Relaxed point defects in Sb3H5FK9 (P4mm)

Each is one defect in a periodic cell, named by the atoms that it adds and removes. Nearby atoms may have rearranged, and its site needn't be the most stable one. Unless it was free, the lattice is the bulk crystal's, which may come from another functional.

H in place of one Sb atom (F8H41K72Sb23, charge +2), loosely relaxed in r2SCAN+rVV10:
144
Lattice="-10.985 -10.985 0 10.985 -10.985 0 0 -10.985 15.4313" pbc="T T T"
K -2.943 -19.029 0.032
K 2.942 -19.031 0.032
K -8.053 -13.92 0.033
K 8.053 -13.921 0.033
K -2.752 -13.739 0.027
K 2.751 -13.74 0.027
Sb -0.001 -10.979 0.016
K -2.754 -8.235 0.027
K 2.754 -8.234 0.027
H 0.021 -21.892 0.809
H 0.003 -22.023 1.545
H -0.002 -16.441 1.735
H -5.462 -10.982 1.736
H 5.461 -10.982 1.737
H -0.002 -5.51 1.738
H -5.495 -16.475 1.755
H 5.491 -16.474 1.755
H -0.001 -10.977 1.772
H -2.693 -19.273 2.59
H 2.69 -19.276 2.591
H -8.282 -13.686 2.591
H -2.747 -13.726 2.604
H 2.746 -13.726 2.604
H 8.281 -13.687 2.591
H -2.749 -8.234 2.605
H 2.747 -8.234 2.605
K -2.75 -16.453 2.664
K 2.748 -16.454 2.664
K -5.474 -13.732 2.667
K -0.001 -13.712 2.655
K 5.473 -13.732 2.666
K -2.74 -10.98 2.657
K 2.739 -10.98 2.657
K -5.474 -8.231 2.664
K -0.001 -8.235 2.655
K 5.473 -8.231 2.664
K -2.75 -5.506 2.666
K 2.748 -5.506 2.666
K -0.002 -19.066 2.828
K -8.085 -10.988 2.815
K 8.085 -10.987 2.814
K 0 -2.886 2.816
Sb 0.006 -21.887 5.024
Sb -5.496 -16.473 5.141
Sb 5.499 -16.472 5.14
K -2.785 -19.183 5.209
K 2.787 -19.181 5.21
Sb 0.002 -16.438 5.168
K -8.219 -13.747 5.212
K -2.739 -13.724 5.208
K 2.74 -13.724 5.208
K 8.221 -13.745 5.212
Sb -5.465 -10.986 5.174
Sb 0.003 -10.979 5.168
Sb 5.472 -10.985 5.174
K -2.74 -8.245 5.208
K 2.74 -8.245 5.209
Sb 0.001 -5.501 5.176
H -0.029 -22.281 6.721
H -5.49 -16.476 6.895
H -0.002 -16.483 6.92
H 5.486 -16.477 6.894
H -5.499 -10.981 6.926
H -0.004 -10.986 6.926
H 5.491 -10.981 6.926
H -0.002 -5.525 6.929
F -2.737 -24.714 7.734
F 2.737 -24.713 7.733
K -2.728 -21.965 7.744
K 2.721 -21.964 7.739
F -8.239 -19.227 7.744
F -2.744 -19.226 7.736
K 0 -19.246 7.733
F 2.743 -19.225 7.736
F 8.238 -19.227 7.744
F -2.747 -13.733 7.743
F 2.747 -13.733 7.743
K 0 -24.773 7.8
K -5.489 -19.224 7.759
K 5.489 -19.225 7.759
K -8.229 -16.48 7.756
K -2.748 -16.482 7.756
K 2.746 -16.482 7.756
K 8.227 -16.48 7.755
K -5.497 -13.734 7.754
K -0.001 -13.731 7.767
K 5.496 -13.735 7.754
K -2.744 -10.989 7.767
K 2.742 -10.989 7.767
K 0 -8.25 7.772
Sb -5.481 -21.966 10.248
Sb 5.481 -21.966 10.248
Sb 0.003 -16.484 10.245
Sb 0.001 -27.46 10.258
K -2.741 -24.693 10.277
K 2.741 -24.691 10.277
Sb -0.002 -21.97 10.262
K -8.194 -19.184 10.273
K -2.727 -19.234 10.274
K 2.727 -19.236 10.274
K 8.194 -19.185 10.273
Sb -5.49 -16.474 10.284
Sb 5.491 -16.474 10.284
K -2.784 -13.768 10.272
K 2.783 -13.768 10.272
Sb 0 -10.983 10.359
H -0.002 -27.372 12.012
H -5.403 -21.968 12.005
H 0.001 -21.972 12.015
H 5.397 -21.968 12.005
H -0.002 -16.565 12.003
H -5.496 -16.475 12.042
H 5.492 -16.474 12.042
H -0.008 -10.98 12.132
K -0.001 -30.091 12.674
K -8.123 -21.968 12.669
K 8.118 -21.967 12.671
K 0 -13.844 12.666
K -2.747 -27.436 12.855
K 2.746 -27.436 12.855
K -5.471 -24.711 12.858
H -2.745 -24.709 12.878
K 0 -24.702 12.887
H 2.744 -24.709 12.878
K 5.471 -24.711 12.859
K -2.736 -21.962 12.89
K 2.734 -21.962 12.892
H -8.284 -19.267 12.904
H 8.282 -19.267 12.904
K -5.467 -19.22 12.854
H -2.744 -19.22 12.877
K 0 -19.228 12.889
H 2.743 -19.22 12.877
K 5.466 -19.22 12.854
K -2.746 -16.495 12.855
K 2.744 -16.495 12.855
H -2.702 -13.682 12.903
H 2.7 -13.681 12.903
Sb 0.001 -27.61 15.422
Sb -5.492 -27.458 15.429
Sb -5.646 -21.968 15.423
Sb 5.643 -21.968 15.423
Sb -5.491 -16.475 15.429
Sb 0.002 -16.327 15.423

One interstitial H atom (F8H41K72Sb24, charge +1), relaxed in r2SCAN+rVV10:
145
Lattice="-10.985 -10.985 0 10.985 -10.985 0 0 -10.985 15.4313" pbc="T T T"
K -2.806 -19.076 0.034
K 2.811 -19.129 0.032
Sb -5.492 -16.467 -0.001
K -2.745 -13.735 0.028
K 2.749 -13.737 0.028
Sb 0.01 -10.979 0.008
Sb 5.629 -10.979 0.007
Sb 10.877 -10.983 0.003
K -2.745 -8.239 0.029
K 2.75 -8.237 0.028
Sb -5.493 -5.493 -0.001
Sb 0.006 -5.465 0.002
K -2.804 -2.861 0.034
K 2.816 -2.846 0.034
H -0.027 -21.975 1.751
H -5.494 -16.472 1.756
H -0.003 -16.451 1.753
H 5.489 -16.479 1.756
H -5.496 -10.986 1.75
H -0.001 -10.981 1.764
H 5.486 -10.982 1.758
H -0.001 -5.513 1.758
H -2.718 -19.239 2.605
H 2.722 -19.246 2.599
K 2.748 -16.459 2.649
H -8.263 -13.7 2.602
K -5.485 -13.727 2.646
H -2.749 -13.722 2.609
K 0.002 -13.716 2.635
H 2.753 -13.721 2.607
K 5.489 -13.729 2.641
H 8.266 -13.703 2.607
K -2.746 -10.98 2.644
K 2.745 -10.981 2.647
K -5.484 -8.23 2.643
H -2.75 -8.24 2.609
K 0.001 -8.239 2.637
H 2.753 -8.242 2.607
K 5.488 -8.228 2.641
K 0.001 -19.135 2.72
K -2.747 -16.453 2.658
K -8.18 -10.98 2.743
K -2.75 -5.505 2.653
K 2.748 -5.502 2.65
K 0.001 -2.828 2.721
K 8.171 -10.977 2.782
Sb 0.004 -21.97 5.126
Sb 5.495 -16.478 5.15
K -2.758 -19.199 5.211
K 2.759 -19.211 5.206
Sb -5.49 -16.478 5.15
Sb 0.002 -16.472 5.163
K 8.228 -13.756 5.212
K -8.227 -13.747 5.208
K -2.742 -13.729 5.202
K 2.745 -13.731 5.2
Sb -5.48 -10.986 5.162
Sb 0.002 -10.986 5.163
Sb 5.483 -10.986 5.166
K -2.743 -8.245 5.201
K 2.744 -8.244 5.201
Sb 0.002 -5.502 5.164
H 0 -21.972 6.878
H -5.494 -16.479 6.907
H -0.003 -16.482 6.918
H 5.491 -16.48 6.906
H -5.493 -10.987 6.917
H 0.001 -10.987 6.922
H 5.49 -10.987 6.92
H -0.002 -5.492 6.918
F -2.744 -24.72 7.742
F 2.747 -24.719 7.741
F -8.239 -19.229 7.74
F -2.745 -19.227 7.742
F 2.747 -19.23 7.74
F 8.24 -19.229 7.741
F -2.745 -13.734 7.741
F 2.746 -13.737 7.739
K 0.001 -24.718 7.758
K -2.741 -21.975 7.753
K 2.744 -21.975 7.757
K -5.491 -19.228 7.76
K 0.001 -19.233 7.757
K 5.493 -19.229 7.759
K -8.238 -16.482 7.756
K -2.748 -16.482 7.764
K 2.747 -16.485 7.754
K 8.237 -16.483 7.761
K -5.492 -13.737 7.761
K 0.001 -13.736 7.762
K 5.494 -13.739 7.759
K -2.744 -10.99 7.762
K 2.744 -10.991 7.763
K 0.001 -8.246 7.763
Sb 0.002 -27.458 10.265
K -2.736 -24.703 10.282
K 2.742 -24.708 10.282
Sb -5.482 -21.967 10.261
Sb 0.004 -21.968 10.27
Sb 5.499 -21.968 10.267
K -8.221 -19.198 10.277
K -2.736 -19.23 10.282
K 2.741 -19.23 10.281
K 8.22 -19.202 10.278
Sb -5.491 -16.475 10.279
Sb 0.002 -16.475 10.265
Sb 5.494 -16.475 10.277
K -2.763 -13.75 10.278
K 2.759 -13.759 10.276
Sb 0.01 -10.984 10.322
H -0.002 -27.409 12.02
H -5.425 -21.968 12.016
H 0.008 -21.967 12.025
H 5.47 -21.969 12.024
H -5.496 -16.475 12.035
H -0.004 -16.524 12.021
H 5.488 -16.476 12.034
H 0.03 -10.984 12.087
K -8.155 -21.968 12.748
K -0.005 -30.131 12.801
K 8.202 -21.965 12.776
K -0.005 -13.801 12.804
K -2.747 -27.437 12.868
K 2.748 -27.443 12.877
K -5.481 -24.713 12.88
H -2.746 -24.707 12.876
K 0.004 -24.698 12.894
H 2.752 -24.708 12.878
K 5.486 -24.711 12.884
K -2.736 -21.963 12.896
K 2.756 -21.964 12.891
H -8.263 -19.252 12.891
K -5.481 -19.216 12.88
H -2.747 -19.22 12.876
K 0.003 -19.229 12.894
H 2.751 -19.222 12.877
K 5.485 -19.217 12.884
H 8.256 -19.235 12.888
K -2.748 -16.486 12.873
K 2.746 -16.483 12.877
H -2.729 -13.707 12.889
H 2.722 -13.698 12.892
Sb 0.005 -27.481 15.428
H -9.336 -21.985 15.409
Sb -5.579 -21.966 15.426

One Sb vacancy (F8H40K72Sb23, charge +1), relaxed in r2SCAN+rVV10:
143
Lattice="-10.985 -10.985 0 10.985 -10.985 0 0 -10.985 15.4313" pbc="T T T"
K -2.879 -19.092 0.048
K 2.879 -19.095 0.049
Sb -5.492 -16.475 0
K -2.754 -13.746 0.036
K 2.754 -13.746 0.036
Sb 0 -10.98 0.021
K -2.76 -8.231 0.036
K 2.76 -8.23 0.036
Sb -5.491 -5.493 -0.001
K -8.114 -13.858 0.052
K 8.112 -13.862 0.052
H 0.001 -21.966 1.464
H -0.002 -16.545 1.748
H -5.563 -10.982 1.748
H 5.563 -10.982 1.748
H -0.002 -5.419 1.749
H -5.494 -16.475 1.756
H 5.491 -16.475 1.756
H 0 -10.982 1.777
H -2.736 -19.233 2.604
H 2.736 -19.233 2.605
H -8.25 -13.718 2.606
H -2.745 -13.727 2.609
K 0 -13.738 2.641
H 2.744 -13.727 2.609
H 8.249 -13.718 2.606
K -2.758 -10.983 2.641
K 2.757 -10.983 2.642
H -2.746 -8.238 2.609
K 0 -8.22 2.638
H 2.745 -8.238 2.609
K 0 -19.329 2.686
K -2.736 -16.474 2.67
K 2.735 -16.474 2.67
K -5.491 -13.716 2.668
K 5.491 -13.716 2.668
K -8.349 -10.982 2.684
K 8.35 -10.982 2.684
K -5.491 -8.247 2.672
K 5.491 -8.247 2.671
K -2.737 -5.491 2.669
K 2.736 -5.491 2.669
K 0 -2.631 2.689
Sb 0.001 -21.966 5.237
K -2.744 -19.228 5.21
K 2.745 -19.228 5.21
Sb -5.49 -16.479 5.159
Sb 0.002 -16.484 5.157
Sb 5.495 -16.479 5.159
K -8.239 -13.732 5.211
K -2.743 -13.731 5.206
K 2.744 -13.731 5.206
K 8.24 -13.731 5.21
Sb -5.496 -10.987 5.157
Sb 0.003 -10.987 5.17
Sb 5.501 -10.986 5.157
K -2.743 -8.245 5.207
K 2.744 -8.245 5.207
Sb 0.003 -5.491 5.158
H -5.495 -16.48 6.915
H -0.002 -16.476 6.913
H 5.49 -16.479 6.915
H -5.491 -10.987 6.913
H -0.003 -10.987 6.93
H 5.488 -10.987 6.913
H -0.002 -5.498 6.914
H 0.001 -21.971 6.997
F -2.747 -24.721 7.745
F 2.746 -24.721 7.745
F -8.239 -19.229 7.747
K -5.488 -19.23 7.75
F -2.746 -19.229 7.746
F 2.747 -19.229 7.746
F 8.239 -19.229 7.747
K -8.24 -16.479 7.749
K -2.746 -16.488 7.748
K 2.745 -16.488 7.748
K 8.239 -16.479 7.749
F -2.746 -13.736 7.746
F 2.746 -13.736 7.746
K 0 -24.719 7.759
K -2.743 -21.976 7.758
K 2.743 -21.976 7.758
K 0 -19.232 7.761
K 5.488 -19.23 7.75
K -5.497 -13.736 7.751
K 0 -13.74 7.763
K 5.497 -13.736 7.751
K -2.749 -10.991 7.763
K 2.748 -10.991 7.762
K 0 -8.243 7.765
Sb 0.001 -27.459 10.265
K -2.731 -24.7 10.283
K 2.731 -24.7 10.283
Sb -5.487 -21.969 10.264
Sb 0 -21.969 10.3
Sb 5.488 -21.969 10.264
K -8.2 -19.191 10.28
K -2.733 -19.24 10.283
K 2.733 -19.24 10.283
K 8.201 -19.191 10.28
Sb -5.491 -16.478 10.285
Sb 0.002 -16.477 10.264
Sb 5.493 -16.477 10.285
K -2.777 -13.764 10.28
K 2.777 -13.765 10.28
Sb 0 -10.985 10.349
H -0.002 -27.394 12.021
H -5.429 -21.969 12.021
H 5.424 -21.969 12.021
H -5.495 -16.477 12.043
H -0.002 -16.542 12.021
H 5.49 -16.476 12.042
H 0.001 -21.968 12.057
H -0.003 -10.983 12.117
K 0 -30.116 12.729
K -8.15 -21.968 12.733
K 8.148 -21.968 12.734
K 0 -13.818 12.729
K -2.746 -27.444 12.876
K 2.745 -27.444 12.876
K -5.479 -24.712 12.878
H -2.748 -24.713 12.885
K 0 -24.702 12.901
H 2.748 -24.714 12.885
K 5.479 -24.713 12.877
K -2.737 -21.965 12.905
K 2.736 -21.965 12.906
H -8.28 -19.263 12.903
H 8.279 -19.263 12.903
K -5.479 -19.22 12.877
H -2.749 -19.218 12.884
K 0 -19.226 12.902
H 2.748 -19.218 12.884
K 5.479 -19.22 12.877
K -2.748 -16.486 12.876
K 2.747 -16.485 12.877
H -2.705 -13.688 12.904
H 2.704 -13.688 12.904
Sb 0.003 -27.573 15.425
Sb -5.604 -21.97 15.424
Sb 5.605 -21.97 15.425
Sb 0.002 -16.363 15.426

One H vacancy (F8H39K72Sb24, charge -1), relaxed in r2SCAN+rVV10:
143
Lattice="-10.985 -10.985 0 10.985 -10.985 0 0 -10.985 15.4313" pbc="T T T"
K -2.736 -19.239 0.032
K 2.737 -19.239 0.032
Sb -5.491 -16.477 0.002
Sb 0.001 -16.466 0.004
K -8.258 -13.719 0.033
K -2.752 -13.742 0.039
K 2.753 -13.743 0.039
K 8.258 -13.719 0.032
Sb -5.481 -10.985 0.003
Sb 0.002 -10.981 0.017
Sb 5.484 -10.985 0.002
K -2.753 -8.236 0.039
K 2.754 -8.236 0.04
Sb -5.491 -5.492 0.001
Sb 0.002 -5.504 0.003
H -0.002 -21.97 1.647
H -5.494 -16.477 1.756
H -0.002 -16.536 1.757
H 5.491 -16.477 1.756
H -5.55 -10.984 1.756
H -0.002 -10.984 1.777
H 5.55 -10.984 1.755
H -0.001 -5.433 1.756
H -2.767 -19.202 2.604
H 2.766 -19.202 2.605
K -2.74 -16.489 2.648
K 2.739 -16.49 2.648
H -8.219 -13.752 2.606
H 8.218 -13.751 2.606
K -5.506 -13.723 2.645
H -2.747 -13.733 2.611
K 0 -13.728 2.622
H 2.747 -13.733 2.612
K 5.505 -13.723 2.645
K -2.748 -10.985 2.628
K 2.747 -10.985 2.627
K -5.506 -8.244 2.647
H -2.747 -8.238 2.612
K 0.001 -8.234 2.623
H 2.748 -8.238 2.612
K 5.506 -8.244 2.647
K -2.742 -5.478 2.648
K 2.741 -5.478 2.649
K 0 -19.319 2.675
K -8.336 -10.985 2.676
K 8.333 -10.985 2.678
K 0 -2.648 2.685
Sb 0.003 -10.989 5.147
K -2.662 -19.31 5.211
K 2.662 -19.31 5.212
Sb -5.49 -16.482 5.162
Sb 5.494 -16.481 5.162
Sb 0.004 -16.445 5.155
K -2.744 -13.733 5.198
K 2.745 -13.735 5.198
K 8.324 -13.651 5.214
K -8.321 -13.647 5.215
Sb -5.457 -10.988 5.156
Sb 5.462 -10.989 5.157
K -2.744 -8.243 5.198
K 2.747 -8.245 5.199
Sb 0.002 -5.528 5.159
Sb 0.003 -21.967 5.262
H -5.494 -16.483 6.918
H -0.001 -16.501 6.911
H 5.491 -16.483 6.918
H -5.517 -10.99 6.911
H -0.002 -10.991 6.902
H 5.511 -10.99 6.912
H -0.001 -5.474 6.914
K 0.005 -24.649 7.735
K -2.684 -21.975 7.732
K 2.681 -21.959 7.736
K -0.007 -19.284 7.734
F -8.236 -19.23 7.74
K -5.486 -19.233 7.749
K 5.491 -19.232 7.749
F 8.239 -19.227 7.739
K -8.24 -16.482 7.748
K -2.745 -16.487 7.746
K 2.746 -16.491 7.747
K 8.242 -16.478 7.746
K -5.5 -13.737 7.747
F -2.749 -13.739 7.739
F 2.748 -13.741 7.739
K 5.497 -13.738 7.747
F -2.761 -19.208 7.754
F 2.772 -19.216 7.755
F -8.223 -13.762 7.756
F 8.218 -13.753 7.755
K 0 -13.742 7.754
K -2.748 -10.993 7.751
K 2.748 -10.994 7.751
K 0.001 -8.246 7.753
Sb 0.001 -10.987 10.246
Sb 0.002 -27.456 10.278
K -2.735 -24.707 10.288
K 2.737 -24.706 10.288
Sb -5.484 -21.971 10.278
Sb 0.001 -21.966 10.347
Sb 5.487 -21.97 10.278
K -8.231 -19.222 10.282
K -2.737 -19.236 10.289
K 2.738 -19.235 10.29
K 8.235 -19.218 10.282
Sb -5.49 -16.478 10.276
Sb 0.002 -16.482 10.278
Sb 5.495 -16.477 10.276
K -2.753 -13.738 10.281
K 2.754 -13.74 10.281
H -0.002 -27.48 12.036
H -5.511 -21.969 12.036
H 5.509 -21.969 12.036
H -5.494 -16.478 12.033
H -0.002 -16.461 12.036
H 5.491 -16.478 12.033
H -0.002 -10.986 12.002
H 0 -21.968 12.116
K 0.001 -30.205 12.885
K -2.747 -27.459 12.904
K 2.747 -27.46 12.904
K -5.493 -24.714 12.901
H -2.751 -24.719 12.89
K 0 -24.711 12.911
H 2.751 -24.719 12.89
K 5.493 -24.714 12.901
K -8.237 -21.966 12.885
K -2.745 -21.966 12.914
K 2.745 -21.966 12.915
K 8.238 -21.966 12.884
H -8.227 -19.21 12.868
K -5.492 -19.219 12.901
H -2.752 -19.214 12.89
K 0 -19.22 12.911
H 2.753 -19.215 12.891
K 5.493 -19.219 12.9
H 8.228 -19.209 12.868
K -2.748 -16.473 12.905
K 2.748 -16.473 12.906
H -2.757 -13.74 12.868
K 0 -13.729 12.882
H 2.757 -13.74 12.868
Sb 0.001 -10.983 15.322
